Relaxed structures: Ca2MoN3

Films of Ca2MoN3 were cut with (001) or (100) faces. Each has the bulk's composition, and bare surfaces. Indices refer to the conventional cell of the ordered crystal (P-1). The in-plane lattice was held at the bulk's, and all atoms relaxed.

Ca2MoN3 (P-1), relaxed in PBEsol:
{"group": "P-1", "cell": {"a": 5.703, "b": 5.868, "c": 6.458, "alpha": 72.38, "beta": 68.31, "gamma": 63.28}, "sites": [["Ca", "2i", 0.0859, 0.1934, 0.1893], ["Ca", "2i", 0.3497, 0.5573, 0.288], ["Mo", "2i", 0.3433, 0.0641, 0.6986], ["N", "2i", 0.0715, 0.3765, 0.7639], ["N", "2i", 0.3125, 0.8815, 0.4935], ["N", "2i", 0.4254, 0.8185, 0.9373]]}

Ca2MoN3 (P-1), relaxed in r2SCAN+D3(BJ):
{"group": "P-1", "cell": {"a": 5.723, "b": 5.894, "c": 6.459, "alpha": 72.17, "beta": 68.02, "gamma": 63.22}, "sites": [["Ca", "2i", 0.0848, 0.1942, 0.1889], ["Ca", "2i", 0.3473, 0.5567, 0.2908], ["Mo", "2i", 0.3446, 0.0631, 0.6985], ["N", "2i", 0.0759, 0.3771, 0.7597], ["N", "2i", 0.3108, 0.8822, 0.494], ["N", "2i", 0.4255, 0.8176, 0.9372]]}

The (001) surface of Ca2MoN3 (P-1), 11.8 Å film, relaxed in HSE06:
24
Lattice="5.9135 -0.0222 0 -2.6033 5.1581 0 0 0 24.096" pbc="T T F"
N 0.007 2.345 6.619
Ca -0.769 4.472 7.359
N 1.379 5.119 7.68
Mo 5.2 1.336 7.889
Ca 2.082 2.925 7.994
N 0.888 0.854 9.105
N 4.342 2.732 9.116
Ca 3.122 0.592 10.33
Mo 0.006 2.207 10.253
N 1.275 3.465 10.635
Ca 3.514 4.245 10.94
N 5.199 1.325 11.653
N 2.061 0.385 12.443
Ca 1.143 2.623 13.156
N 3.382 3.403 13.461
Ca 4.138 1.118 13.766
Mo -1.262 4.684 13.843
N 0.459 0.878 14.991
N 0.315 4.136 14.98
Ca 2.575 3.943 16.102
Mo 2.061 0.374 16.207
N 3.278 1.749 16.416
Ca -0.488 2.419 16.737
N -1.264 4.545 17.477

The (001) surface of Ca2MoN3 (P-1), 11.8 Å film, relaxed in PBEsol:
24
Lattice="5.8679 0 0 -2.5641 5.094 0 0 0 24.096" pbc="T T F"
N 0.021 2.302 6.618
Ca -0.764 4.396 7.37
N 1.371 5.028 7.678
Mo 5.16 1.309 7.9
Ca 2.077 2.865 7.983
N 0.893 0.824 9.112
N 4.311 2.711 9.113
Ca 3.104 0.601 10.336
Mo 0.023 2.187 10.265
N 1.3 3.446 10.658
Ca 3.514 4.204 10.94
N 5.163 1.33 11.676
N 2.048 0.389 12.42
Ca 1.133 2.609 13.157
N 3.346 3.366 13.438
Ca 4.107 1.118 13.76
Mo -1.245 4.625 13.831
N 0.45 0.895 14.984
N 0.336 4.102 14.983
Ca 2.569 3.947 16.113
Mo 2.051 0.41 16.196
N 3.276 1.784 16.418
Ca -0.457 2.417 16.726
N -1.242 4.511 17.478

The (001) surface of Ca2MoN3 (P-1), 11.8 Å film, relaxed in r2SCAN:
24
Lattice="5.9204 -0.0134 0 -2.5987 5.1482 0 0 0 24.096" pbc="T T F"
N 0.017 2.337 6.606
Ca -0.775 4.461 7.343
N 1.372 5.103 7.678
Mo 5.203 1.332 7.883
Ca 2.084 2.915 7.991
N 0.893 0.841 9.104
N 4.344 2.738 9.109
Ca 3.129 0.593 10.327
Mo 0.01 2.204 10.255
N 1.295 3.465 10.635
Ca 3.528 4.239 10.94
N 5.203 1.328 11.664
N 2.068 0.391 12.432
Ca 1.145 2.628 13.156
N 3.378 3.401 13.461
Ca 4.142 1.125 13.769
Mo -1.258 4.676 13.841
N 0.458 0.891 14.992
N 0.328 4.129 14.987
Ca 2.588 3.952 16.105
Mo 2.069 0.387 16.213
N 3.301 1.764 16.418
Ca -0.473 2.42 16.753
N -1.265 4.543 17.49

The (001) surface of Ca2MoN3 (P-1), 11.8 Å film, relaxed in r2SCAN+D3(BJ):
24
Lattice="5.895 -0.0015 0 -2.5773 5.1098 0 0 0 24.096" pbc="T T F"
N 0.031 2.307 6.608
Ca -0.769 4.429 7.34
N 1.369 5.068 7.689
Mo 5.185 1.326 7.89
Ca 2.09 2.891 8.002
N 0.894 0.826 9.114
N 4.333 2.735 9.111
Ca 3.118 0.598 10.329
Mo 0.018 2.192 10.259
N 1.307 3.444 10.641
Ca 3.527 4.214 10.949
N 5.181 1.335 11.669
N 2.063 0.388 12.427
Ca 1.139 2.617 13.147
N 3.359 3.388 13.455
Ca 4.126 1.124 13.767
Mo -1.247 4.642 13.837
N 0.455 0.898 14.982
N 0.333 4.097 14.985
Ca 2.577 3.941 16.094
Mo 2.059 0.396 16.206
N 3.297 1.764 16.407
Ca -0.46 2.404 16.756
N -1.259 4.527 17.488

The (100) surface of Ca2MoN3 (P-1), 9.8 Å film, relaxed in HSE06:
24
Lattice="6.4913 -0.0144 0 -1.7968 5.6339 0 0 0 22.0964" pbc="T T F"
N 3.893 3.297 6.645
Ca -0.426 4.383 6.72
N 1.45 5.487 7.543
Mo 3.251 4.574 7.707
N 6.337 0.196 7.999
Ca 1.625 1.597 8.435
Ca 4.631 1.909 8.504
N -0.08 3.371 8.88
Mo 1.198 4.592 9.304
N 2.994 3.602 9.447
N 2.515 0.364 10.332
Ca 4.8 4.818 10.486
Ca 2.343 2.357 11.611
N -0.067 1.191 11.764
N 4.149 3.573 12.65
Mo -0.547 2.597 12.792
N 0.731 3.817 13.217
Ca 2.512 5.266 13.593
Ca -0.973 5.592 13.661
N 2.602 1.344 14.097
Mo 3.892 2.6 14.389
N 5.693 1.687 14.553
Ca 1.077 2.805 15.377
N 3.249 3.878 15.452

The (100) surface of Ca2MoN3 (P-1), 9.8 Å film, relaxed in PBEsol:
24
Lattice="6.4579 -0.0005 0 -1.7756 5.5928 0 0 0 22.0964" pbc="T T F"
N 3.932 3.163 6.735
Ca -0.381 4.245 6.796
N 1.469 5.386 7.585
Mo 3.277 4.489 7.756
N 6.359 0.155 8.035
Ca 1.674 1.552 8.425
Ca 4.645 1.841 8.652
N -0.06 3.299 8.965
Mo 1.228 4.532 9.368
N 3.019 3.548 9.505
N 2.529 0.393 10.354
Ca 4.81 4.782 10.494
Ca 2.311 2.36 11.603
N -0.09 1.156 11.742
N 4.102 3.594 12.591
Mo -0.565 2.611 12.729
N 0.723 3.843 13.131
Ca 2.476 5.301 13.444
Ca -1.011 5.591 13.672
N 2.538 1.395 14.061
Mo 3.845 2.653 14.34
N 5.652 1.756 14.511
Ca 1.044 2.897 15.301
N 3.189 3.979 15.361

The (100) surface of Ca2MoN3 (P-1), 9.8 Å film, relaxed in r2SCAN:
24
Lattice="6.493 -0.0176 0 -1.8001 5.6402 0 0 0 22.0964" pbc="T T F"
N 3.903 3.187 6.717
Ca -0.412 4.286 6.755
N 1.456 5.425 7.546
Mo 3.271 4.526 7.735
N 6.378 0.15 8.011
Ca 1.678 1.571 8.381
Ca 4.658 1.85 8.635
N -0.064 3.329 8.939
Mo 1.219 4.572 9.336
N 3.018 3.584 9.494
N 2.554 0.392 10.323
Ca 4.825 4.815 10.5
Ca 2.316 2.362 11.597
N -0.106 1.163 11.773
N 4.123 3.594 12.602
Mo -0.571 2.623 12.76
N 0.712 3.867 13.158
Ca 2.483 5.328 13.462
Ca -1.03 5.624 13.715
N 2.563 1.388 14.085
Mo 3.87 2.651 14.362
N 5.685 1.753 14.551
Ca 1.06 2.909 15.342
N 3.238 3.99 15.379

The (100) surface of Ca2MoN3 (P-1), 9.8 Å film, relaxed in r2SCAN+D3(BJ):
24
Lattice="6.4585 -0.0178 0 -1.7907 5.6165 0 0 0 22.0964" pbc="T T F"
N 3.902 3.062 6.814
Ca -0.368 4.152 6.815
N 1.483 5.326 7.56
Mo 3.302 4.459 7.774
N 6.41 0.104 8.026
Ca 1.764 1.535 8.325
Ca 4.699 1.787 8.826
N -0.005 3.267 9.029
Mo 1.267 4.535 9.378
N 3.057 3.562 9.547
N 2.624 0.414 10.333
Ca 4.853 4.792 10.519
Ca 2.25 2.355 11.577
N -0.19 1.135 11.764
N 4.046 3.585 12.55
Mo -0.623 2.63 12.719
N 0.649 3.898 13.067
Ca 2.404 5.36 13.27
Ca 0.671 0.014 13.772
N 2.483 1.426 14.071
Mo 3.801 2.688 14.323
N 5.619 1.821 14.536
Ca 1.012 3.013 15.282
N 3.201 4.085 15.283
